Relaxed structures: amorphous Ga55Zn17Mg15Sn13 oxide

A learned potential made each cell by melting and quenching, and DFT then relaxed it at 0 K.

A cell of the glass, with its volume free (Ga22Mg6O56Sn5Zn7), relaxed in r2SCAN+rVV10:
96
Lattice="10.5386 0 0 0 10.5386 0 0 0 10.5386" pbc="T T T"
Ga 8.049 6.739 0.1
Ga 10.181 10.15 0.106
O 3.745 5.411 0.25
O 6.015 0.189 0.306
Mg 9.279 3.416 0.265
O 1.216 9.22 0.308
O 0.128 1.382 0.363
O 7.187 8.38 0.352
O 7.957 4.908 0.642
Zn 4.163 3.618 0.706
O 2.461 2.809 0.938
Sn 4.196 6.947 1.37
Zn 6.687 1.615 1.45
O 10.521 4.316 1.535
O 8.415 2.334 1.651
O 5.658 3.18 1.74
O 9.179 6.986 1.727
O 9.228 10.067 1.667
Mg 6.343 9.395 1.853
Ga 6.771 4.577 2.026
O 2.36 7.205 2.073
Ga 1.609 8.858 2.071
Ga 1.503 3.616 2.267
O 5.784 6.136 2.26
Ga 9.671 1.271 2.385
Ga 9.472 5.379 2.634
O 4.789 8.487 2.56
Ga 9.205 8.5 2.73
O 2.653 10.097 2.94
O 6.262 0.541 3.169
O 0.646 2.108 3.19
O 2.654 4.708 3.215
O 0.355 8.578 3.442
O 7.847 4.954 3.517
O 3.412 2.253 3.64
O 7.586 8.73 3.554
Ga 2.078 1.048 3.835
Mg 1.865 6.452 3.826
Zn 6.024 7.042 3.994
O 9.25 0.548 4.114
O 0.077 5.657 4.05
Ga 3.931 9.119 4.106
Ga 5.044 1.535 4.183
Ga 7.552 10.416 4.406
O 5.589 3.219 4.637
Sn 3.722 4.083 4.836
O 2.658 8.008 4.965
Zn 7.238 4.053 5.137
O 4.741 5.863 5.098
O 4.131 0.17 5.18
O 5.451 8.471 5.188
Zn 0.954 9.015 5.3
O 1.23 0.519 5.401
Ga 10.133 1.687 5.391
O 8.525 2.71 5.554
Ga 0.42 4.951 5.696
O 2.219 5.529 5.741
O 6.882 0.429 6.035
O 0.549 3.159 6.153
Ga 3.573 6.801 6.299
O 3.411 2.871 6.377
O 10.224 8.424 6.689
Sn 5.35 9.778 6.707
Mg 2.572 1.072 6.916
O 9.84 5.605 6.962
O 9.581 0.986 7.093
O 6.962 3.953 7.262
Sn 7.861 2.09 7.36
O 3.93 8.345 7.475
Ga 10.209 9.951 7.7
O 4.27 0.431 7.864
O 4.16 5.854 7.961
Ga 10.497 7.023 7.991
O 1.483 10.139 7.964
Ga 0.367 3.3 8.056
Zn 3.083 3.567 8.103
Mg 8.317 5.179 8.212
O 6.393 8.835 8.196
O 1.699 2.063 8.523
Zn 5.578 4.491 8.532
O 1.495 4.638 8.573
Ga 5.292 7.335 8.696
O 1.598 7.451 8.732
O 6.904 1.074 8.757
O 9.18 3.293 8.755
O 6.603 6.093 9.158
Sn 2.681 9.134 9.16
O 9.133 9.743 9.226
Mg 2.608 5.943 9.332
O 9.255 6.609 9.261
Ga 4.978 1.11 9.449
O 4.612 2.97 9.355
Ga 7.233 9.782 9.581
O 4.134 7.986 10.112
O 3.28 0.311 10.209
Ga 1.897 1.56 10.293

A cell of the glass, with its volume free (Ga22Mg6O58Sn6Zn7), relaxed in r2SCAN+rVV10:
99
Lattice="10.5551 0 0 0 10.5551 0 0 0 10.5551" pbc="T T T"
Ga 1.905 0.452 0.122
O 0.145 10.268 0.095
Zn 6.272 7.175 0.219
O 9.059 2.051 0.341
O 0.328 4.501 0.263
O 6.091 9.146 0.549
O 5.409 5.252 0.705
O 2.384 9.278 0.654
Mg 7.073 1.872 0.908
Ga 3.613 5.82 1.209
O 9.392 8.109 1.201
O 1.508 1.726 1.412
O 8.424 5.29 1.546
Zn 3.153 2.765 1.664
Ga 10.252 2.09 1.843
Ga 10.393 9.501 1.793
Zn 0.715 4.898 2.134
O 6.785 7.178 2.152
O 6.861 3.266 2.306
Ga 6.625 5.121 2.259
O 3.779 7.379 2.283
Ga 6.511 9.232 2.338
O 2.633 4.739 2.388
Ga 2.705 8.841 2.365
O 6.802 0.567 2.489
O 9.771 0.461 2.65
Ga 8.649 6.968 2.578
O 10.318 3.417 3.135
O 0.933 8.72 3.09
O 4.248 2.397 3.159
O 10.289 6.201 3.255
O 2.879 10.446 3.307
O 5.212 5.489 3.531
O 8.103 8.822 3.561
Sn 6.178 2.108 3.789
Zn 3.815 4.137 3.938
O 5.277 9.053 3.865
O 7.925 5.612 4.04
Ga 4.575 7.225 4.015
Ga 8.622 10.546 4.122
Zn 1.22 10.428 4.316
Ga 9.549 4.682 4.385
Mg 0.983 7.118 4.433
Ga 4.111 10.383 4.637
O 2.91 7.588 4.799
O 7.865 1.519 4.861
O 10.167 0.026 5.236
O 5.844 3.63 5.187
Ga 6.479 5.385 5.178
Zn 6.912 8.464 5.238
O 5.343 0.939 5.287
O 0.509 5.372 5.609
O 5.719 7.054 5.565
O 9.025 3.668 5.833
O 3.36 4.31 5.773
Mg 9.739 1.873 5.869
O 2.697 10.252 6.005
O 1.11 2.317 6.201
O 7.792 9.826 6.168
O 0.66 7.957 6.253
Ga 1.662 4.068 6.35
Ga 2.481 8.405 6.412
Ga 6.742 0.75 6.604
Ga 4.761 3.458 6.791
Mg 9.683 9.285 6.757
O 7.06 5.272 6.978
O 8.874 7.421 7.13
O 6.32 2.426 7.403
Sn 1.953 1.046 7.54
Sn 0.053 6.335 7.48
O 3.671 2.125 7.574
Sn 7.965 3.586 7.571
O 8.834 1.73 7.718
O 0.365 10.415 7.901
O 1.601 4.927 8.029
Ga 7.377 6.759 7.983
O 3.061 7.898 7.973
O 5.706 10.485 7.979
O 4.779 4.608 8.284
O 9.516 4.767 8.339
Mg 4.175 6.446 8.511
O 5.897 7.478 8.778
Ga 4.672 1.152 8.858
O 3.005 0.284 9.195
O 0.991 2.109 9.165
O 0.326 7.447 9.175
O 8.528 9.688 9.179
Sn 9.739 0.877 9.276
Zn 6.521 9.393 9.259
Ga 1.644 3.884 9.606
O 7.326 3.877 9.581
Mg 2.164 8.048 9.679
O 8.164 6.7 9.76
Ga 5.207 3.868 9.916
Ga 9.357 8.184 9.895
O 3.088 6.438 10.182
O 5.466 2.023 10.278
Sn 8.947 4.821 10.29
O 3.267 3.591 10.456

A cell of the glass, with its volume free (Ga24Mg6O59Sn5Zn7), relaxed in r2SCAN+rVV10:
101
Lattice="10.5669 0 0 0 10.5669 0 0 0 10.5669" pbc="T T T"
Ga 9.213 9.44 0.03
O 5.465 3.101 0.39
Zn 7.307 3.825 0.366
Sn 3.282 7.13 0.446
O 5.244 7.362 0.424
O 5.911 0.124 0.462
O 0.086 8.483 0.646
O 2.396 2.912 0.735
O 7.826 8.412 0.813
Ga 1.368 9.742 0.94
Mg 0.925 4.539 1.081
O 7.133 5.637 1.099
Mg 3.915 4.211 1.153
O 3.013 8.92 1.269
O 8.947 10.532 1.646
O 3.736 0.676 1.694
Ga 5.25 1.733 1.712
Zn 9.865 1.972 1.759
O 1.9 6.31 1.758
O 8.369 3.222 1.859
Zn 0.133 7.219 2.125
Sn 7.01 9.881 2.066
O 0.867 0.423 2.198
O 9.964 5.454 2.335
Zn 5.867 6.938 2.501
Sn 2.336 1.857 2.597
Ga 8.117 5.005 2.641
O 0.905 3.282 2.701
O 6.537 1.161 2.848
O 4.089 2.988 2.822
O 4.361 5.657 2.764
O 5.54 8.828 2.893
Mg 3.728 9.593 3.136
Ga 9.831 10.398 3.411
O 6.65 3.931 3.598
Zn 2.694 6.43 3.633
O 9.461 1.59 3.738
O 10.437 8.566 3.663
Ga 7.757 2.381 3.806
O 7.521 6.437 3.784
Ga 4.913 4.256 3.92
Ga 0.085 4.402 3.875
O 7.939 9.664 3.956
O 2.741 0.546 4.082
O 2.74 8.263 4.209
Zn 8.641 7.92 4.434
O 8.975 4.155 4.56
O 1.14 5.678 4.654
Ga 1.218 8.732 5.067
O 7.18 1.624 5.45
O 1.461 2.784 5.55
Ga 7.955 5.493 5.511
O 0.355 10.433 5.517
Ga 6.973 10.392 5.452
O 4.237 4.691 5.563
Ga 2.053 0.949 5.72
O 9.242 6.836 5.957
O 5.341 9.864 6.239
O 3.765 1.763 6.351
Ga 0.471 6.106 6.353
O 6.617 6.958 6.434
O 7.003 4.393 6.643
O 8.193 9.531 6.574
O 1.063 7.864 6.698
Sn 2.983 3.565 6.814
Zn 0.11 3.008 6.937
Ga 5.442 5.348 6.999
Ga 9.726 10.4 7.016
Mg 7.444 2.554 7.107
O 2.421 10.208 7.139
O 9.94 4.755 7.211
O 2.022 5.313 7.233
Sn 5.402 8.234 7.446
O 9.379 1.642 7.47
Mg 8.32 7.752 7.537
Ga 4.126 0.414 7.553
O 4.445 6.626 7.926
O 4.6 3.942 8.066
O 1.645 2.784 8.213
O 6.266 1.429 8.314
Ga 1.483 9.009 8.303
O 10.202 9.338 8.495
O 6.93 8.558 8.808
O 4.657 9.638 8.775
Ga 9.344 4.988 8.95
Ga 1.934 5.695 8.995
O 8.23 6.421 9.071
Ga 5.098 2.612 9.185
O 3.744 1.407 9.282
O 8.253 3.436 9.253
O 2.15 7.578 9.335
Ga 6.553 10.368 9.295
Ga 9.207 1.821 9.352
O 8.348 0.233 9.651
Ga 1.881 1.872 9.798
O 0.363 5.169 9.876
O 1.854 10.46 9.883
O 3.233 5.275 10.25
Ga 7.005 7.075 10.357
O 0.031 2.027 10.463
Mg 3.919 10.303 10.519

A cell of the glass, with its volume free (Ga22Mg7O57Sn5Zn7), relaxed in r2SCAN+rVV10:
98
Lattice="10.6626 0 0 0 10.6626 0 0 0 10.6626" pbc="T T T"
O 3.166 7.256 0.062
Ga 6.864 8.852 0.1
O 1.271 1.512 0.413
Zn 9.598 7.89 0.493
O 0.116 5.03 0.685
O 7.92 4.36 0.914
O 5.251 9.119 0.886
Zn 1.341 10.211 0.891
Ga 4.577 0.23 1.146
Mg 2.671 2.88 1.108
Sn 6.004 4.889 1.149
O 2.957 4.84 1.334
O 8.118 9.071 1.41
O 6.297 0.881 1.648
Ga 3.873 8.135 1.612
O 9.084 1.633 1.695
O 3.039 9.881 1.673
Ga 0.202 1.768 1.96
O 5.106 6.319 2.129
O 3.822 1.685 2.243
O 9.866 7.064 2.195
Ga 8.011 0.191 2.305
Mg 8.071 3.104 2.602
O 1.179 3.175 2.588
Ga 10.492 5.34 2.569
O 0.915 0.28 2.838
O 6.126 3.704 2.845
Ga 3.237 5.764 2.876
O 3.104 7.56 3.139
Ga 2.752 0.393 3.434
Ga 5.541 1.504 3.433
Ga 8.998 8.142 3.37
O 9.292 4.313 3.468
O 1.324 5.638 3.666
O 8.84 9.932 3.694
O 7.429 1.466 3.825
O 4.585 10.624 3.941
Ga 1.751 3.783 4.245
O 3.548 4.485 4.161
Zn 0.105 10.106 4.434
Ga 5.355 4.154 4.478
Mg 1.755 7.642 4.538
O 8.112 7.177 4.669
O 10.53 8.173 4.722
O 2.273 9.702 4.791
O 2.362 1.881 4.88
O 5.18 2.433 5.133
Zn 9.344 4.331 5.388
Zn 6.393 7.065 5.443
Ga 4.024 9.608 5.43
O 10.098 0.873 5.535
Ga 8.246 1.273 5.496
O 0.601 3.624 5.734
O 5.705 5.33 5.801
O 5.431 8.599 5.848
Ga 0.824 1.817 6.137
O 8.14 3.013 6.098
O 2.655 7.228 6.185
Sn 9.377 7.532 6.278
Sn 3.682 2.174 6.5
Zn 3.892 5.871 6.475
O 9.924 5.714 6.626
O 4.188 0.242 6.89
O 7.614 0.196 6.865
O 3.049 4.09 6.991
O 7.563 7.593 7.258
Mg 0.805 4.753 7.429
Zn 6.431 9.338 7.384
O 10.538 8.546 7.532
O 1.926 1.673 7.603
Mg 7.002 3.386 7.561
Mg 1.731 7.801 7.74
O 5.069 2.772 8.026
O 4.522 5.826 8.465
Ga 8.29 0.556 8.586
O 4.849 8.858 8.614
Ga 3.715 10.309 8.602
O 10.113 0.751 8.706
Ga 3.914 4.114 8.747
O 7.549 4.794 8.737
O 1.465 6.146 8.694
O 2.09 9.531 8.674
O 10.415 3.702 8.835
Ga 7.517 6.611 8.784
Ga 0.242 9.781 8.848
O 7.439 2.081 9.167
Mg 0.887 2.173 9.26
O 7.447 9.708 9.266
Ga 4.577 7.311 9.503
Ga 5.726 2.077 9.73
O 2.442 3.659 9.783
O 9.091 6.668 9.774
O 4.395 0.794 9.983
Sn 9.175 4.649 9.998
O 6.35 7.049 10.212
O 5.104 3.648 10.54
Sn 1.889 5.541 10.477
O 0.136 9.195 10.579

A cell of the glass, with its volume free (Ga24Mg6O61Sn6Zn7), relaxed in r2SCAN+rVV10:
104
Lattice="10.7529 0 0 0 10.7529 0 0 0 10.7529" pbc="T T T"
Ga 3.188 4.773 0.001
Ga 7.993 6.332 0.043
O 7.576 8.118 0.109
O 9.767 6.832 0.525
O 8.041 10.587 0.561
O 6.455 2.813 0.786
O 9.276 3.911 0.827
Sn 9.262 8.909 0.855
O 3.363 9.009 0.878
O 1.589 5.199 1.052
Zn 4.376 2.145 1.199
Zn 0.766 0.691 1.296
O 4.065 5.885 1.327
Ga 1.702 8.53 1.407
O 7.127 5.604 1.45
O 5.242 0.495 1.605
Zn 7.075 0.994 1.778
Ga 7.745 3.833 1.962
O 0.185 9.533 1.968
O 2.503 0.427 2.187
Mg 0.054 4.101 2.182
Ga 4.133 9.955 2.206
O 5.652 8.254 2.337
Ga 2.569 5.749 2.592
Sn 5.614 6.196 2.642
O 0.445 2.177 2.729
O 3.401 3.127 2.665
O 1.966 7.535 2.943
O 8.689 8.817 2.856
O 7.994 2.124 3.009
O 6.21 4.283 3.293
O 9.16 4.575 3.39
Ga 2.255 1.734 3.465
O 1.28 4.943 3.683
Sn 6.925 8.795 3.772
O 4.003 5.634 3.919
Ga 10.229 9.318 3.885
O 3.966 9.43 4.019
O 6.448 10.711 4.147
Zn 10.335 5.8 4.234
Ga 10.27 1.937 4.319
Sn 4.576 3.563 4.253
O 6.776 6.815 4.253
Ga 2.406 8.561 4.448
O 9.462 0.209 4.591
O 1.125 9.85 4.643
Ga 7.656 1.278 4.717
O 3.69 1.613 4.741
Mg 7.722 4.093 4.703
O 10.304 7.629 4.825
Zn 4.699 0.037 5.167
O 1.202 1.82 5.228
O 6.127 2.676 5.261
Mg 2.395 5.489 5.333
O 8.938 2.649 5.397
O 7.47 8.729 5.755
O 3.497 3.966 5.931
O 2.75 7.413 5.851
Ga 7.069 6.859 6.13
O 0.581 5.419 6.217
Zn 0.347 10.669 6.262
Ga 2.683 2.329 6.371
O 7.274 4.975 6.366
O 7.236 0.966 6.699
Sn 10.655 7.309 6.822
O 5.088 9.701 6.871
Ga 5.754 2.177 7.01
Ga 4.086 7.957 7.032
Ga 7.009 9.903 7.072
O 5.494 6.826 7.166
O 8.731 6.898 7.209
O 4.083 1.359 7.319
Zn 8.992 2.166 7.262
O 0.407 9.077 7.387
O 10.275 0.844 7.701
Ga 8.347 5.191 7.848
O 1.722 2.95 7.854
Ga 0.632 4.528 7.916
O 9.575 3.865 8.106
O 6.042 3.337 8.38
O 3.088 8.696 8.384
Mg 5.485 5.287 8.461
O 0.364 6.354 8.547
O 7.928 9.768 8.629
Sn 4.194 10.475 8.721
Ga 9.367 0.15 9.149
Mg 1.294 9.225 9.122
O 7.33 5.475 9.336
O 2.408 0.31 9.372
O 5.853 0.683 9.447
O 8.496 1.893 9.426
O 3.83 5.799 9.389
Ga 1.923 2.113 9.539
O 5.208 8.958 9.658
Ga 6.684 2.316 9.796
O 0.671 4.234 9.807
Ga 9.878 3.097 10.074
O 10.38 9.724 10.13
Mg 3.726 7.686 10.165
Ga 6.77 9.712 10.17
Ga 0.536 6.125 10.414
O 0.34 1.696 10.47
O 3.311 2.942 10.514
O 1.568 7.695 10.523

A cell of the glass, with its volume free (Ga22Mg6O56Sn5Zn7), relaxed in r2SCAN+rVV10:
96
Lattice="10.5633 0 0 0 10.5633 0 0 0 10.5633" pbc="T T T"
O 9.824 10.539 0.128
Ga 10.412 1.698 0.295
O 9.202 5.349 0.289
Ga 5.109 4.301 0.39
O 4.731 8.802 0.763
O 8.739 2.447 0.917
Ga 0.177 4.569 0.893
O 6.782 0.182 0.999
O 1.709 5.532 1.023
O 3.529 0.631 1.292
O 6.604 4.305 1.477
Sn 1.5 7.421 1.518
O 3.843 3.66 1.581
O 8.866 8.25 1.618
O 1.191 9.355 1.776
Ga 9.884 9.806 1.786
O 0.628 1.4 2.054
Ga 7.546 1.511 2.068
Ga 4.185 2.055 2.294
Mg 5.426 9.852 2.353
Zn 2.953 5.064 2.553
O 3.206 7.02 2.566
O 10.535 4.134 2.713
Ga 2.066 0.144 2.776
O 8.901 0.35 3
O 5.808 1.566 2.951
O 0.297 7.048 3.093
Ga 10.069 2.382 3.236
Ga 7.189 4.359 3.197
Zn 8.001 7.693 3.286
O 6.463 8.732 3.548
O 8.17 2.746 3.573
O 8.229 5.813 3.583
O 3.669 9.651 3.585
O 2.99 1.642 3.695
Ga 10.032 5.558 3.769
Ga 3.559 7.866 4.188
O 0.906 10.164 4.259
O 5.85 4.195 4.433
O 2.583 4.664 4.459
Zn 0.419 8.337 4.615
Ga 8.285 10.366 4.701
O 0.482 2.373 4.843
Mg 6.191 2.21 4.896
O 9.035 8.641 4.879
O 4.981 7.094 5.115
O 6.594 0.245 5.159
Mg 3.803 0.349 5.162
Sn 2.464 2.827 5.311
O 2.079 7.515 5.289
Ga 6.003 8.872 5.351
O 10.364 5.68 5.59
Ga 0.445 0.664 5.67
Ga 5.671 5.48 5.746
O 4.345 2.228 5.89
Sn 1.756 5.696 6.043
O 9.224 0.714 6.117
O 4.406 9.47 6.206
O 2.164 0.909 6.353
O 7.152 5.8 6.75
O 6.774 2.631 6.766
O 1.814 3.861 6.923
Zn 8.846 8.478 6.904
O 6.936 8.647 6.921
Zn 8.921 5.183 6.967
O 4.501 4.848 7.144
Ga 8.395 2.019 7.315
O 0.109 9.049 7.447
O 9.417 3.49 7.655
Sn 5.095 2.987 7.767
O 1.902 6.432 7.931
Ga 4.811 9.301 7.932
Mg 6.909 7.119 8.15
Ga 2.433 0.861 8.23
O 9.337 6.768 8.244
Mg 0.617 3.207 8.355
Ga 0.526 7.529 8.433
Mg 3.728 6.041 8.51
O 4.955 7.585 8.576
O 0.715 1.249 8.685
Zn 9.96 10.317 8.745
O 8.374 0.997 8.801
O 3.63 2.145 8.785
O 3.127 9.839 8.908
O 5.616 10.511 9.111
O 8.176 8.859 9.313
O 6.049 3.532 9.53
Ga 7.36 10.446 9.846
O 6.952 6.613 10.136
O 0.596 3.265 10.292
O 0.39 7.664 10.298
O 4.241 5.809 10.394
Sn 8.849 7.283 10.396
Ga 4.208 10.337 10.379
Zn 7.846 3.94 10.511
Ga 5.291 7.329 10.463
